Relaxed structures from a DFT study of the reaction O-H* + HfCp(NMe2)3 → O-Hf(NMe2)3* + CpH (first ligand exchange) on α-cristobalite SiO2(101) with 4.9 single silanols per nm²

They can include metastable forms and reference structures, such as a clean host or a free molecule. Learned potentials proposed many of the starting structures, and made any amorphous part.

A slab (C11H39HfN3O64Si32), relaxed in r2SCAN+rVV10 with the first 40 atoms held:
150
Lattice="12.8567 0 0 -2.0524 12.6918 0 0 0 27.5" pbc="T T F"
H 7.08 2.814 6
H 3.353 5.987 6
H -0.375 9.16 6
H 8.755 12.333 6
H 1.73 0.184 6.474
H 10.859 3.357 6.474
H 7.132 6.53 6.474
H 3.405 9.703 6.474
O 5.86 1.102 7.332
O 2.133 4.275 7.332
O 11.262 7.448 7.332
O 7.535 10.621 7.332
Si 6.589 2.542 7.355
Si 2.862 5.715 7.355
Si -0.866 8.888 7.355
Si 8.264 12.061 7.355
Si 2.254 0.295 7.843
O 9.267 0.518 7.773
Si 11.383 3.467 7.843
O 5.539 3.691 7.773
Si 7.656 6.64 7.843
O 1.812 6.864 7.773
Si 3.929 9.813 7.843
O 10.941 10.037 7.773
O 0 2.816 7.898
O 9.129 5.989 7.898
O 5.402 9.162 7.898
O 1.675 12.335 7.898
Si 5.232 0.017 8.345
O 2.383 1.84 8.29
Si 1.505 3.19 8.345
O 11.512 5.013 8.29
Si 10.634 6.363 8.345
O 7.785 8.186 8.29
Si 6.907 9.536 8.345
O 4.058 11.358 8.29
O 7.806 2.577 8.414
O 4.078 5.75 8.414
O 0.351 8.923 8.414
O 9.481 12.096 8.414
Si 9.109 1.721 8.846
Si 10.776 11.24 8.841
O 10.407 2.68 8.861
Si 5.376 4.889 8.854
O 6.679 5.845 8.865
Si 1.65 8.067 8.854
O 2.954 9.019 8.865
O -0.772 12.188 8.865
O 5.274 0.615 9.845
O 1.546 3.845 9.817
O 10.642 7.003 9.829
O 6.927 10.154 9.835
O 8.952 1.134 10.339
O 5.169 4.298 10.344
O 10.527 10.661 10.323
O 1.453 7.513 10.361
O 0.138 2.141 11.21
Si 4.643 0.37 11.307
Si 0.897 3.569 11.262
O 9.188 5.367 11.27
Si 9.992 6.77 11.287
O 5.504 8.505 11.304
Si 6.289 9.923 11.296
O 1.815 11.645 11.323
O 3.614 1.576 11.618
O -0.142 4.749 11.62
O 5.291 11.148 11.631
O 8.998 7.987 11.654
Si 11.085 10.854 11.824
Si 9.459 1.376 11.857
Si 5.672 4.488 11.873
Si 1.934 7.685 11.897
O -0.317 10.171 11.939
O 10.927 0.752 12.11
O 7.145 3.863 12.07
O 3.407 7.062 12.111
O 9.57 2.946 12.206
O 5.783 6.054 12.247
O -1.598 12.413 12.212
Si 12.48 1.1 12.345
O 5.799 0.406 12.442
O 2.061 3.58 12.385
Si 8.674 4.282 12.365
O 11.175 6.752 12.392
Si 4.955 7.432 12.388
O 2.032 9.228 12.368
O 7.454 9.95 12.416
Si 1.177 10.607 12.391
O 8.411 0.615 12.814
Si 3.371 2.704 12.754
O 4.64 3.702 12.845
Si -0.374 5.879 12.758
O 0.901 6.873 12.845
Si 8.795 9.124 12.797
O 10.059 10.128 12.835
Si 5.107 12.288 12.773
O -0.137 1.769 13.815
O 1.209 11.325 13.838
O 8.787 4.894 13.862
O 5.241 8.068 13.855
H 0.78 1.754 14.128
O 3.005 1.97 14.166
H 9.667 5.099 14.196
O -0.682 5.176 14.193
H -0.887 8.991 14.225
O 4.93 11.616 14.241
H 3.343 1.073 14.285
H -0.424 4.253 14.292
O 8.662 8.496 14.283
H 7.876 7.968 14.455
H 4.544 8.097 14.524
H 5.594 10.965 14.488
H 0.772 10.846 14.605
H -1.468 11.509 14.848
H 3.365 10.079 14.893
H 1.788 7.9 14.953
C -0.862 8.95 15.321
H -0.34 8.037 15.611
H 10.955 8.857 15.653
C 3.223 9.419 15.736
C 2.374 8.282 15.775
N -0.232 10.135 15.907
C -1.151 11.275 15.872
H 3.193 12.213 15.988
H -0.67 12.161 16.29
H 4.365 0.999 16.398
H 10.796 11.066 16.451
C 4.816 0.087 16.814
C 3.793 9.579 17.022
C 2.419 7.746 17.082
Hf 1.31 10.044 17.284
H 4.468 10.367 17.322
H 1.873 6.883 17.435
H 5.639 0.415 17.468
N 1.775 12.006 17.546
C 3.292 8.548 17.853
H 2.695 1.011 18.099
H 11.291 9.066 18.119
C 3.195 0.146 18.558
H 3.533 8.398 18.895
N 0.271 9.609 18.971
C -1.074 9.09 19.092
H 0.397 12.272 19.116
H 3.934 0.544 19.269
H -1.083 8.07 19.504
H 11.175 9.715 19.764
H 1.949 10.089 20.147
C 0.949 9.656 20.249
H 1.058 8.658 20.701
H 0.4 10.284 20.967

A slab (C11H39HfN3O64Si32), relaxed in r2SCAN+rVV10 with the first 40 atoms held:
150
Lattice="12.8567 0 0 -2.0524 12.6918 0 0 0 27.5" pbc="T T F"
H 7.08 2.814 6
H 3.353 5.987 6
H -0.375 9.16 6
H 8.755 12.333 6
H 1.73 0.184 6.474
H 10.859 3.357 6.474
H 7.132 6.53 6.474
H 3.405 9.703 6.474
O 5.86 1.102 7.332
O 2.133 4.275 7.332
O 11.262 7.448 7.332
O 7.535 10.621 7.332
Si 6.589 2.542 7.355
Si 2.862 5.715 7.355
Si -0.866 8.888 7.355
Si 8.264 12.061 7.355
Si 2.254 0.295 7.843
O 9.267 0.518 7.773
Si 11.383 3.467 7.843
O 5.539 3.691 7.773
Si 7.656 6.64 7.843
O 1.812 6.864 7.773
Si 3.929 9.813 7.843
O 10.941 10.037 7.773
O 0 2.816 7.898
O 9.129 5.989 7.898
O 5.402 9.162 7.898
O 1.675 12.335 7.898
Si 5.232 0.017 8.345
O 2.383 1.84 8.29
Si 1.505 3.19 8.345
O 11.512 5.013 8.29
Si 10.634 6.363 8.345
O 7.785 8.186 8.29
Si 6.907 9.536 8.345
O 4.058 11.358 8.29
O 7.806 2.577 8.414
O 4.078 5.75 8.414
O 0.351 8.923 8.414
O 9.481 12.096 8.414
Si 10.776 11.24 8.841
Si 9.107 1.72 8.853
O 10.408 2.677 8.862
Si 5.376 4.893 8.86
O 6.681 5.845 8.865
Si 1.646 8.067 8.854
O 2.956 9.013 8.866
O -0.773 12.189 8.865
O 5.277 0.617 9.843
O 1.544 3.836 9.821
O 10.657 7.001 9.826
O 6.957 10.139 9.837
O 10.526 10.662 10.322
O 8.936 1.154 10.355
O 5.174 4.351 10.373
O 1.408 7.521 10.357
O 0.119 2.126 11.202
O 9.208 5.327 11.232
Si 4.649 0.344 11.303
Si 0.888 3.548 11.26
Si 9.997 6.741 11.271
O 5.504 8.482 11.278
Si 6.309 9.892 11.289
O 1.825 11.615 11.291
O 3.616 1.546 11.623
O -0.151 4.73 11.619
O 8.983 7.942 11.632
O 5.301 11.115 11.592
Si 11.07 10.852 11.828
Si 9.421 1.363 11.887
Si 5.642 4.516 11.917
Si 1.897 7.676 11.891
O 3.374 7.044 12.041
O -0.325 10.188 11.95
O 10.899 0.758 12.126
O 7.128 3.926 12.122
O -1.631 12.409 12.23
O 9.517 2.928 12.276
O 5.807 0.364 12.433
Si 12.454 1.1 12.351
O 2.05 3.547 12.384
Si 8.673 4.3 12.373
O 5.718 6.069 12.376
O 11.166 6.732 12.389
Si 4.896 7.46 12.373
O 2.004 9.211 12.385
O 7.453 9.889 12.428
Si 1.178 10.611 12.39
O 8.382 0.575 12.833
Si 3.359 2.669 12.758
Si -0.386 5.856 12.758
Si 8.802 9.067 12.791
O 10.039 10.107 12.819
Si 5.102 12.217 12.768
O 4.62 3.679 12.856
O 0.891 6.844 12.85
O -0.155 1.786 13.811
O 8.851 5 13.834
O 5.043 8.265 13.787
O 1.242 11.368 13.812
H 0.762 1.759 14.126
H 5.086 10.487 14.136
O 2.987 1.932 14.165
H 9.754 5.042 14.176
O -0.722 5.14 14.182
H -0.945 9.204 14.246
O 4.97 11.445 14.187
H 3.295 1.02 14.27
H -0.437 4.224 14.286
H 8.425 7.469 14.296
O 8.721 8.383 14.254
H 4.673 7.899 14.596
H 0.817 10.931 14.62
H -1.434 11.55 14.832
H 2.518 8.777 14.999
H 0.156 8.262 15.255
C -0.617 9.028 15.276
H 11.369 8.627 15.812
N -0.125 10.255 15.898
C -1.165 11.287 15.863
H 3.423 12.427 15.897
H 4.707 1.311 16.088
C 2.734 8.851 16.056
H 4.248 10.485 16.141
H 10.774 10.947 16.361
H -0.823 12.198 16.36
C 5.019 0.404 16.624
C 3.635 9.762 16.654
H 1.359 7.345 16.966
C 2.107 8.113 17.093
H 5.792 0.715 17.343
N 1.831 12.477 17.291
H 2.767 1.58 17.362
Hf 1.311 10.501 17.381
C 3.145 0.796 18.035
C 3.558 9.595 18.058
H 11.297 9.487 18.225
C 2.621 8.569 18.328
H 2.295 0.357 18.559
H 3.786 1.294 18.78
H 4.123 10.153 18.79
N 0.125 10.444 19.024
C -1.157 9.8 19.19
H 2.336 8.208 19.305
H 10.968 10.476 19.657
H -1.086 8.908 19.832
H 1.686 11.305 20.141
C 0.707 10.837 20.29
H 0.076 11.571 20.811
H 0.844 9.98 20.967

A slab (C11H39HfN3O64Si32), relaxed in r2SCAN+rVV10 with the first 40 atoms held:
150
Lattice="12.8567 0 0 -2.0524 12.6918 0 0 0 27.5" pbc="T T F"
H 7.08 2.814 6
H 3.353 5.987 6
H -0.375 9.16 6
H 8.755 12.333 6
H 1.73 0.184 6.474
H 10.859 3.357 6.474
H 7.132 6.53 6.474
H 3.405 9.703 6.474
O 5.86 1.102 7.332
O 2.133 4.275 7.332
O 11.262 7.448 7.332
O 7.535 10.621 7.332
Si 6.589 2.542 7.355
Si 2.862 5.715 7.355
Si -0.866 8.888 7.355
Si 8.264 12.061 7.355
Si 2.254 0.295 7.843
O 9.267 0.518 7.773
Si 11.383 3.467 7.843
O 5.539 3.691 7.773
Si 7.656 6.64 7.843
O 1.812 6.864 7.773
Si 3.929 9.813 7.843
O 10.941 10.037 7.773
O 0 2.816 7.898
O 9.129 5.989 7.898
O 5.402 9.162 7.898
O 1.675 12.335 7.898
Si 5.232 0.017 8.345
O 2.383 1.84 8.29
Si 1.505 3.19 8.345
O 11.512 5.013 8.29
Si 10.634 6.363 8.345
O 7.785 8.186 8.29
Si 6.907 9.536 8.345
O 4.058 11.358 8.29
O 7.806 2.577 8.414
O 4.078 5.75 8.414
O 0.351 8.923 8.414
O 9.481 12.096 8.414
Si 9.106 1.719 8.852
O 10.407 2.677 8.863
Si 5.379 4.893 8.852
O 6.68 5.849 8.863
Si 1.651 8.063 8.851
O 2.951 9.021 8.863
Si 10.78 11.237 8.853
O -0.775 12.194 8.863
O 5.222 0.659 9.827
O 1.527 3.849 9.814
O 10.64 7.004 9.827
O 6.933 10.179 9.822
O 1.464 7.465 10.341
O 8.922 1.143 10.351
O 5.2 4.32 10.353
O 10.594 10.66 10.352
O 0.06 2.192 11.214
Si 0.838 3.613 11.246
O 5.433 8.559 11.243
Si 4.561 0.449 11.282
O 9.168 5.378 11.27
Si 9.969 6.785 11.273
Si 6.24 9.963 11.256
O 1.713 11.731 11.292
O 3.569 1.675 11.631
O -0.185 4.82 11.57
O 8.965 8.006 11.608
O 5.242 11.193 11.563
Si 9.393 1.372 11.884
Si 5.664 4.56 11.887
Si 1.929 7.698 11.876
Si 11.06 10.888 11.888
O 10.869 0.779 12.145
O 3.401 7.096 12.148
O 9.502 2.942 12.241
O 7.123 3.937 12.172
O 5.794 6.133 12.229
O 2.045 9.271 12.203
O -0.336 10.266 12.159
O -1.67 12.459 12.235
O 5.743 0.472 12.388
Si 12.422 1.151 12.362
O 1.99 3.648 12.379
Si 8.672 4.316 12.397
O 11.132 6.801 12.399
Si 4.944 7.497 12.373
O 7.39 9.979 12.396
Si 1.214 10.642 12.395
Si -0.403 5.929 12.735
Si 5.01 12.294 12.73
O 8.339 0.591 12.834
Si 3.323 2.816 12.759
O 4.594 3.81 12.84
O 0.871 6.922 12.826
Si 8.722 9.131 12.75
O 9.989 10.131 12.839
O -0.165 1.84 13.813
O 5.185 8.164 13.843
O 8.914 4.961 13.873
O 1.451 11.234 13.888
H 0.744 1.78 14.144
O -0.749 5.188 14.144
O 4.643 11.543 14.127
O 2.944 2.167 14.199
H 9.826 4.925 14.195
H 6.089 8.093 14.179
O 8.366 8.423 14.176
H 2.374 11.28 14.173
H -0.348 4.326 14.304
H 5.079 10.706 14.318
H 8.254 12.158 14.348
H 8.814 7.599 14.393
H 6.203 1.885 14.575
H 3.574 1.594 14.651
H 10.061 1.907 14.889
C 8.315 11.989 15.432
H 7.635 2.36 15.487
H 4.569 0.332 15.623
C 6.571 2.135 15.584
H 7.975 10.973 15.63
H 9.382 12.042 15.701
C 10.149 1.601 15.943
H 6.06 3.062 15.889
H 6.158 9.835 16.114
N 9.592 0.275 16.168
H 11.221 1.625 16.187
N 6.332 1.058 16.527
C 4.928 0.756 16.582
H 9.645 2.349 16.559
H 4.328 1.655 16.797
H 3.664 10.574 16.776
C 5.85 10.279 17.05
H 4.697 0.019 17.351
Hf 7.95 0.142 17.388
C 4.538 10.654 17.405
C 6.704 10.557 18.145
H 7.77 10.392 18.174
C 4.576 11.172 18.721
N 8.426 1.58 18.755
H 6.633 2.657 18.776
H 10.343 0.751 18.993
C 5.915 11.105 19.182
C 7.578 2.606 19.319
H 8.059 3.595 19.265
H 3.736 11.557 19.281
C 9.702 1.517 19.437
H 10.241 2.475 19.369
H 6.27 11.431 20.147
H 7.355 2.419 20.382
H 9.59 1.286 20.508

A slab (C11H39HfN3O64Si32), relaxed in r2SCAN+rVV10 with the first 40 atoms held:
150
Lattice="12.8567 0 0 -2.0524 12.6918 0 0 0 27.5" pbc="T T F"
H 7.08 2.814 6
H 3.353 5.987 6
H -0.375 9.16 6
H 8.755 12.333 6
H 1.73 0.184 6.474
H 10.859 3.357 6.474
H 7.132 6.53 6.474
H 3.405 9.703 6.474
O 5.86 1.102 7.332
O 2.133 4.275 7.332
O 11.262 7.448 7.332
O 7.535 10.621 7.332
Si 6.589 2.542 7.355
Si 2.862 5.715 7.355
Si -0.866 8.888 7.355
Si 8.264 12.061 7.355
Si 2.254 0.294 7.843
O 9.266 0.518 7.774
Si 11.383 3.467 7.843
O 5.539 3.691 7.774
Si 7.656 6.64 7.843
O 1.812 6.864 7.774
Si 3.929 9.813 7.843
O 10.942 10.037 7.774
O 0 2.816 7.898
O 9.129 5.989 7.898
O 5.402 9.162 7.898
O 1.675 12.335 7.898
Si 5.232 0.017 8.345
O 2.383 1.84 8.29
Si 1.505 3.19 8.345
O 11.512 5.013 8.29
Si 10.634 6.363 8.345
O 7.785 8.186 8.29
Si 6.907 9.536 8.345
O 4.058 11.358 8.29
O 7.806 2.577 8.414
O 4.078 5.75 8.414
O 0.351 8.923 8.414
O 9.48 12.096 8.414
Si 5.377 4.896 8.842
Si 1.653 8.065 8.848
Si 9.106 1.724 8.858
O 10.411 2.672 8.863
O 6.681 5.847 8.865
O 2.952 9.024 8.862
Si 10.778 11.237 8.857
O -0.775 12.191 8.864
O 5.231 0.642 9.837
O 1.522 3.811 9.832
O 10.664 6.955 9.844
O 6.954 10.185 9.818
O 5.152 4.326 10.33
O 1.482 7.47 10.336
O 8.908 1.206 10.38
O 10.572 10.667 10.356
O 0.034 2.156 11.248
O 5.488 8.497 11.19
Si 6.273 9.911 11.245
Si 4.558 0.417 11.287
Si 0.833 3.568 11.267
O 9.209 5.307 11.317
Si 10.015 6.712 11.299
O 1.679 11.719 11.27
O -0.167 4.793 11.588
O 8.998 7.937 11.587
O 5.239 11.108 11.569
O 3.592 1.654 11.651
Si 5.652 4.539 11.849
Si 9.352 1.379 11.929
Si 1.954 7.714 11.865
Si 11.036 10.858 11.899
O 7.099 3.866 12.057
O 3.427 7.109 12.136
O -0.352 10.239 12.132
O 10.821 0.763 12.17
O 5.815 6.1 12.239
O 2.064 9.288 12.195
Si 4.977 7.475 12.346
O -1.721 12.424 12.286
O 5.725 0.372 12.412
Si 12.375 1.121 12.392
O 9.43 2.912 12.439
O 1.972 3.561 12.41
O 11.17 6.738 12.43
O 7.415 9.911 12.389
Si 1.19 10.634 12.379
Si 8.609 4.316 12.458
Si 8.739 9.041 12.741
Si 5.002 12.204 12.732
O 8.298 0.54 12.832
Si 3.338 2.789 12.783
O 4.575 3.826 12.812
Si -0.332 5.907 12.763
O 0.899 6.952 12.812
O 9.987 10.065 12.847
O 5.23 8.182 13.801
O -0.273 1.813 13.857
O 8.695 5.098 13.859
O 1.377 11.231 13.876
H 6.855 2.334 14.131
H 6.152 8.168 14.101
O 8.388 8.266 14.133
O 4.727 11.443 14.149
H 0.629 1.816 14.203
O 3.047 2.154 14.246
H -0.604 4.243 14.219
O -0.409 5.186 14.208
H 8.64 7.33 14.162
H 4.956 10.505 14.187
H 2.282 11.344 14.186
H 3.789 1.865 14.789
H 8.692 4.699 14.815
H 9.212 1.676 15.05
C 6.32 2.474 15.059
H 5.994 4.674 15.104
H 7.137 12.657 15.486
C 5.859 3.711 15.574
H 6.148 0.396 15.848
C 9.53 0.956 15.815
H 10.628 0.961 15.811
H 10.745 5.21 15.916
C 5.926 1.448 15.957
H 10.667 3.461 16.174
H 8.843 6.588 16.266
N 8.829 4.471 16.42
C 10.289 4.423 16.526
H 7.281 5.885 16.719
C 5.194 3.459 16.789
C 8.362 5.791 16.849
C 5.243 2.063 17.034
N 8.998 1.316 17.118
Hf 7.665 2.83 17.109
H 4.74 4.202 17.428
H 10.638 4.567 17.559
H 4.833 1.551 17.892
H 8.592 5.986 17.905
H 7.043 12.055 17.916
C 9.413 0.391 18.146
H 10.507 0.375 18.25
H 9.475 3.338 19.015
H 8.981 0.67 19.108
N 7.363 3.191 19.076
H 5.322 3.122 19.548
C 8.642 3.471 19.716
C 6.28 3.334 20.018
H 8.691 4.5 20.097
H 6.239 4.354 20.43
H 8.824 2.792 20.561
H 6.4 2.65 20.87

A slab (C6H33HfN3O64Si32), relaxed in r2SCAN+rVV10 with the first 40 atoms held:
139
Lattice="12.8567 0 0 -2.0524 12.6918 0 0 0 27.5" pbc="T T F"
H 7.08 2.814 6
H 3.353 5.987 6
H -0.375 9.16 6
H 8.755 12.333 6
H 1.73 0.184 6.474
H 10.859 3.357 6.474
H 7.132 6.53 6.474
H 3.405 9.703 6.474
O 5.86 1.102 7.332
O 2.133 4.275 7.332
O 11.262 7.448 7.332
O 7.535 10.621 7.332
Si 6.589 2.542 7.355
Si 2.862 5.715 7.355
Si -0.866 8.888 7.355
Si 8.264 12.061 7.355
Si 2.254 0.295 7.843
O 9.267 0.518 7.773
Si 11.383 3.467 7.843
O 5.539 3.691 7.773
Si 7.656 6.64 7.843
O 1.812 6.864 7.773
Si 3.929 9.813 7.843
O 10.941 10.037 7.773
O 0 2.816 7.898
O 9.129 5.989 7.898
O 5.402 9.162 7.898
O 1.675 12.335 7.898
Si 5.232 0.017 8.345
O 2.383 1.84 8.29
Si 1.505 3.19 8.345
O 11.512 5.013 8.29
Si 10.634 6.363 8.345
O 7.785 8.186 8.29
Si 6.907 9.536 8.345
O 4.058 11.358 8.29
O 7.806 2.577 8.414
O 4.078 5.75 8.414
O 0.351 8.923 8.414
O 9.481 12.096 8.414
Si 9.107 1.72 8.852
O 10.407 2.677 8.864
Si 5.378 4.892 8.853
O 6.68 5.849 8.863
Si 1.651 8.063 8.851
O 2.952 9.021 8.863
Si 10.78 11.237 8.853
O -0.776 12.194 8.863
O 5.228 0.685 9.813
O 1.523 3.826 9.825
O 10.658 7.002 9.824
O 6.909 10.185 9.825
O 1.469 7.455 10.336
O 10.579 10.66 10.348
O 8.935 1.143 10.355
O 5.199 4.32 10.352
O 9.198 5.342 11.241
O 5.477 8.511 11.242
O 1.725 11.713 11.205
Si 4.545 0.444 11.254
O 0.07 2.169 11.256
Si 0.857 3.587 11.27
Si 9.986 6.758 11.264
Si 6.26 9.926 11.275
O 3.549 1.652 11.632
O -0.164 4.799 11.592
O 8.968 7.966 11.595
O 5.229 11.113 11.659
Si 9.409 1.36 11.89
Si 5.666 4.532 11.889
Si 1.939 7.696 11.868
Si 11.08 10.858 11.878
O 7.137 3.919 12.149
O 3.409 7.085 12.144
O -0.308 10.239 12.094
O 10.874 0.752 12.171
O 2.065 9.267 12.187
O 5.746 0.469 12.346
O 9.513 2.924 12.268
O 5.795 6.099 12.261
Si 1.24 10.651 12.346
O -1.664 12.423 12.258
Si 12.431 1.117 12.394
O 2.005 3.619 12.403
Si 8.682 4.303 12.38
O 11.141 6.778 12.397
Si 4.953 7.47 12.378
O 7.431 9.956 12.39
Si -0.384 5.923 12.74
Si 8.751 9.089 12.744
Si 4.998 12.302 12.723
O 8.34 0.573 12.826
Si 3.332 2.771 12.799
O 4.613 3.766 12.84
O 0.882 6.926 12.825
O 10.027 10.076 12.834
O 8.913 4.987 13.844
O 5.182 8.157 13.842
O 1.549 11.295 13.768
O -0.175 1.78 13.861
H 0.74 1.762 14.18
O 3.007 2.117 14.23
H 9.822 4.95 14.174
O -0.725 5.206 14.164
H 6.096 8.144 14.161
O 8.395 8.366 14.161
O 4.608 11.677 14.203
H -0.304 4.359 14.345
H 8.762 7.488 14.313
H 4.914 10.786 14.42
H 6.397 1.533 14.48
H 3.724 1.672 14.806
H -0.431 12.328 15.051
H 5.805 2.896 15.409
C 6.046 1.826 15.466
Hf 2.426 11.705 15.497
N 4.868 1.06 15.876
H 3.662 8.202 16.018
H 2.02 8.861 15.98
H -1.291 11.232 16.14
C -0.525 12.02 16.094
H 6.877 1.714 16.175
N 3.51 10.272 16.443
C 2.984 8.919 16.497
N 0.748 11.549 16.61
H 1.148 0.187 16.669
H 5.554 9.754 16.68
H 4.09 2.73 16.924
C 4.329 1.672 17.097
C 4.778 10.4 17.125
H 5.139 11.432 17.086
H 3.422 1.161 17.415
H 2.818 8.593 17.534
H 5.056 1.633 17.92
H -0.111 10.262 18.048
C 0.624 11.077 17.972
H 4.7 10.116 18.184
H 1.583 10.71 18.338
H 0.286 11.877 18.648

A slab (C6H33HfN3O64Si32), relaxed in r2SCAN+rVV10 with the first 40 atoms held:
139
Lattice="12.8567 0 0 -2.0524 12.6918 0 0 0 27.5" pbc="T T F"
H 7.08 2.814 6
H 3.353 5.987 6
H -0.375 9.16 6
H 8.755 12.333 6
H 1.73 0.184 6.474
H 10.859 3.357 6.474
H 7.132 6.53 6.474
H 3.405 9.703 6.474
O 5.86 1.102 7.332
O 2.133 4.275 7.332
O 11.262 7.448 7.332
O 7.535 10.621 7.332
Si 6.589 2.542 7.355
Si 2.862 5.715 7.355
Si -0.866 8.888 7.355
Si 8.264 12.061 7.355
Si 2.254 0.295 7.843
O 9.267 0.518 7.773
Si 11.383 3.467 7.843
O 5.539 3.691 7.773
Si 7.656 6.64 7.843
O 1.812 6.864 7.773
Si 3.929 9.813 7.843
O 10.941 10.037 7.773
O 0 2.816 7.898
O 9.129 5.989 7.898
O 5.402 9.162 7.898
O 1.675 12.335 7.898
Si 5.232 0.017 8.345
O 2.383 1.84 8.29
Si 1.505 3.19 8.345
O 11.512 5.013 8.29
Si 10.634 6.363 8.345
O 7.785 8.186 8.29
Si 6.907 9.536 8.345
O 4.058 11.358 8.29
O 7.806 2.577 8.414
O 4.078 5.75 8.414
O 0.351 8.923 8.414
O 9.481 12.096 8.414
Si 1.65 8.064 8.847
Si 9.11 1.72 8.858
O 10.405 2.681 8.863
Si 5.375 4.892 8.864
O 6.68 5.847 8.861
O 2.953 9.02 8.864
Si 10.781 11.237 8.853
O -0.776 12.194 8.861
O 5.235 0.657 9.831
O 1.493 3.868 9.797
O 10.633 6.998 9.829
O 6.958 10.181 9.817
O 1.448 7.478 10.338
O 10.597 10.646 10.347
O 8.963 1.152 10.372
O 5.179 4.365 10.379
O 0.005 2.258 11.25
Si 0.813 3.669 11.239
O 5.416 8.549 11.198
Si 6.23 9.948 11.223
O 1.611 11.801 11.242
Si 4.492 0.504 11.26
O 9.107 5.395 11.26
Si 9.929 6.793 11.261
O -0.213 4.894 11.525
O 5.212 11.18 11.481
O 3.564 1.768 11.573
O 8.931 8.03 11.565
Si 9.378 1.401 11.923
Si 5.566 4.581 11.943
Si 1.87 7.762 11.872
Si 11.026 10.916 11.887
O 7.046 3.994 12.229
O 3.34 7.173 12.186
O 1.992 9.339 12.169
O -0.375 10.315 12.225
O -1.732 12.491 12.191
O 10.848 0.869 12.302
O 9.4 2.969 12.284
O 1.972 3.747 12.339
O 5.703 6.162 12.312
O 5.674 0.425 12.402
Si 12.43 1.212 12.421
Si 8.597 4.362 12.409
O 11.065 6.809 12.415
Si 4.888 7.546 12.368
O 7.344 9.979 12.395
Si 1.184 10.728 12.388
Si 4.975 12.278 12.632
Si -0.438 5.967 12.716
Si 8.692 9.134 12.727
O 8.29 0.568 12.819
Si 3.221 2.799 12.824
O 0.8 7.007 12.825
O 9.937 10.157 12.827
O 4.51 3.824 12.885
O 5.132 8.34 13.792
O 1.586 11.327 13.817
O -0.016 1.84 13.859
O 8.876 5.045 13.868
H 0.965 1.901 14.019
H 4.847 10.422 13.959
O 4.645 11.377 14.009
O 2.803 2.05 14.135
O -0.744 5.199 14.121
H 6.039 8.278 14.13
O 8.35 8.388 14.137
H 9.798 5.009 14.163
H -0.306 4.351 14.266
H 8.691 7.493 14.255
H 6.544 2.738 14.795
H -0.465 11.906 15.024
H 4.826 2.59 15.198
Hf 2.806 11.992 15.241
H 2.912 1.08 15.418
H 1.959 9.171 15.354
C 5.832 2.352 15.539
H 8.099 0.987 15.617
N 5.983 0.924 15.731
N 3.023 0.294 16.116
C -0.27 12.19 16.055
C 7.3 0.614 16.272
H 3.273 8.446 16.289
C 2.473 9.196 16.317
H 0.935 0.08 16.431
H 5.4 12.228 16.378
H 6.022 2.893 16.478
N 3.008 10.526 16.59
H -0.163 11.287 16.66
H 1.755 8.894 17.092
H 7.439 1.068 17.264
C 3.204 0.863 17.46
H 4.078 1.509 17.471
H 2.322 1.44 17.757
H 4.545 9.903 17.906
C 3.677 10.576 17.875
H 4.02 11.587 18.099
H 3.351 0.057 18.183
H 2.995 10.267 18.68
